Relaxed surfaces of PBa2I2Na (P-3m1)

Miller indices refer to the conventional cell with roughly a = 4.7 Å, c = 11.7 Å. A slab's termination, or an adsorbate's site, needn't be the most stable one. Unless it was free, the lattice is the bulk crystal's, which may come from another functional.

A (0001) slab (8 Ba, 8 I, 4 Na and 4 P atoms), relaxed in r2SCAN+rVV10 with the first 14 atoms held:
24
Lattice="4.6892 0 0 0 8.122 0 0 0 39.5479" pbc="T T F"
P 0 0 13.837
P 2.345 4.061 13.837
Ba 0 2.707 15.507
Ba 2.345 6.768 15.507
I 2.345 1.354 18.007
I 0 5.415 18.007
Na 0 0 19.774
Na 2.345 4.061 19.774
I 0 2.707 21.541
I 2.345 6.768 21.541
Ba 2.345 1.354 24.041
Ba 0 5.415 24.041
P 0 0 25.711
P 2.345 4.061 25.711
Na 0 0.073 8.6
I 2.345 6.666 9.587
I 0 2.771 9.689
Ba 2.345 1.38 12.153
Ba 0 5.393 12.181
Ba 0 2.681 27.395
Ba 2.345 6.79 27.367
I 2.345 1.291 29.859
I 0 5.517 29.961
Na 2.345 3.988 30.947
